Relaxed surfaces of SrIn2O4 (Pnma)

Miller indices refer to the conventional cell with roughly a = 9.8 Å, b = 3.3 Å, c = 11.4 Å. A slab's termination, or an adsorbate's site, needn't be the most stable one. Unless it was free, the lattice is the bulk crystal's, which may come from another functional.

A (100) slab (48 In, 96 O and 24 Sr atoms), relaxed in r2SCAN:
168
Lattice="9.8275 0 0 0 11.5315 0 0 0 35.2136" pbc="T T F"
Sr 7.358 10.564 7.795
Sr 6.031 3.763 8.021
Sr 2.25 3.861 8.017
O 7.265 1.565 8.174
O 0.895 1.955 8.244
O 4.128 2.162 8.306
O 4.127 5.584 8.832
O 7.338 5.595 8.941
O 0.881 5.685 8.897
In 9.058 1.473 9.439
In 9.005 6.915 9.447
O 2.483 10.65 9.388
O 5.755 10.669 9.43
O 8.937 10.799 9.403
In 2.474 1.21 9.45
In 2.459 6.996 9.542
In 5.757 6.966 9.495
O 7.398 8.343 9.495
In 5.658 1.27 9.616
O 0.781 8.193 10.031
O 4.117 8.151 10.026
O 5.773 3.332 10.44
O 2.445 3.319 10.451
O 8.999 3.281 10.594
In 0.811 10.252 10.639
In 4.065 10.194 10.718
In 7.379 10.304 10.911
O 4.083 0.841 11.033
O 0.816 0.855 10.995
In 4.1 4.524 11.025
O 7.318 0.905 11.069
In 0.807 4.533 11.054
In 7.395 4.547 11.08
O 2.469 5.985 11.425
O 5.757 6.022 11.414
O 8.993 6.034 11.398
O 5.756 9.544 12.194
O 2.465 9.566 12.198
O 8.98 9.573 12.19
Sr 0.822 7.598 12.628
Sr 2.439 1.712 12.688
Sr 9.007 1.715 12.701
Sr 7.376 7.54 12.713
Sr 4.096 7.556 12.66
Sr 5.723 1.741 12.779
O 0.821 3.846 13.123
O 4.107 3.843 13.101
O 7.362 3.855 13.142
O 0.815 0.219 13.95
O 4.098 0.219 13.953
O 7.365 0.207 13.954
In 2.458 10.289 14.284
In 5.73 10.283 14.315
In 9.01 10.293 14.313
O 2.458 6.602 14.352
O 5.737 6.605 14.366
O 9.007 6.597 14.356
In 9.012 4.449 14.483
In 2.46 4.455 14.462
In 5.731 4.462 14.488
O 0.816 9.003 14.89
O 4.096 9.002 14.9
O 7.373 8.995 14.905
O 2.461 2.482 15.365
O 5.731 2.479 15.377
O 9.005 2.478 15.378
In 0.822 7.024 15.818
In 4.092 7.027 15.835
In 0.822 1.197 15.931
In 4.09 1.192 15.942
In 7.37 1.194 15.944
O 0.821 4.884 15.949
O 4.095 4.885 15.947
In 7.373 7.019 15.857
O 7.371 4.882 15.962
O 2.456 11.255 16.312
O 5.732 11.257 16.322
O 9.007 11.259 16.321
O 2.456 7.662 17.177
O 5.73 7.662 17.186
O 9.014 7.663 17.178
Sr 0.821 9.746 17.525
Sr 7.369 9.749 17.535
Sr 4.093 9.751 17.54
Sr 2.458 3.985 17.674
Sr 5.73 3.981 17.689
Sr 9.011 3.983 17.679
O 0.822 1.897 18.028
O 4.096 1.896 18.037
O 7.365 1.897 18.036
O 0.819 5.491 18.892
O 4.096 5.489 18.901
O 7.372 5.494 18.892
In 2.462 6.957 19.272
In 5.729 6.962 19.283
In 9.009 6.959 19.269
O 5.73 10.649 19.265
O 9.008 10.648 19.252
O 2.457 10.65 19.266
In 2.46 1.262 19.379
In 5.73 1.258 19.395
In 9.006 1.253 19.357
O 0.821 8.245 19.837
O 4.091 8.248 19.848
O 7.374 8.244 19.835
O 2.456 3.236 20.313
O 5.736 3.237 20.323
O 9.006 3.229 20.309
In 0.821 10.227 20.725
In 7.367 10.215 20.731
O 0.814 0.839 20.847
In 4.092 10.22 20.751
O 4.093 0.836 20.862
O 7.373 0.832 20.858
In 0.822 4.517 20.899
In 4.094 4.523 20.929
In 7.369 4.527 20.9
O 2.454 5.985 21.261
O 5.737 5.985 21.263
O 9.014 5.973 21.26
O 2.445 9.609 22.113
O 5.731 9.612 22.091
O 9.017 9.621 22.071
Sr 0.829 7.507 22.434
Sr 9.003 1.774 22.501
Sr 4.113 7.478 22.526
Sr 7.372 7.48 22.513
Sr 2.456 1.791 22.554
Sr 5.73 1.833 22.585
O 0.795 3.779 23.02
O 4.087 3.8 23.016
O 7.399 3.807 23.024
O 4.083 0.219 23.789
O 0.795 0.256 23.799
O 7.386 0.269 23.816
O 9.061 6.67 24.145
In 8.984 10.313 24.133
O 2.469 6.606 24.18
O 5.736 6.621 24.219
In 2.452 10.29 24.188
In 5.745 10.298 24.159
In 9 4.538 24.302
In 2.487 4.428 24.496
In 5.741 4.486 24.575
O 7.38 9.047 24.619
O 0.779 9.098 24.773
O 4.107 9.085 24.763
O 2.434 2.386 25.187
O 5.77 2.427 25.182
In 0.894 7.035 25.598
In 0.794 1.201 25.719
In 4.093 1.23 25.672
O 8.981 2.578 25.719
In 7.374 1.15 25.766
O 0.796 4.903 25.784
O 4.068 4.884 25.826
O 7.442 5.033 25.81
In 4.078 6.976 25.764
In 7.321 7.239 25.775
O 9.041 11.361 26.273
O 5.67 11.451 26.317
O 2.425 11.35 26.382
O 2.424 7.928 26.908
O 9.114 7.331 27.04
O 5.656 7.72 26.97
Sr 0.521 9.529 27.192
Sr 4.301 9.627 27.196
Sr 9.021 4.798 27.419
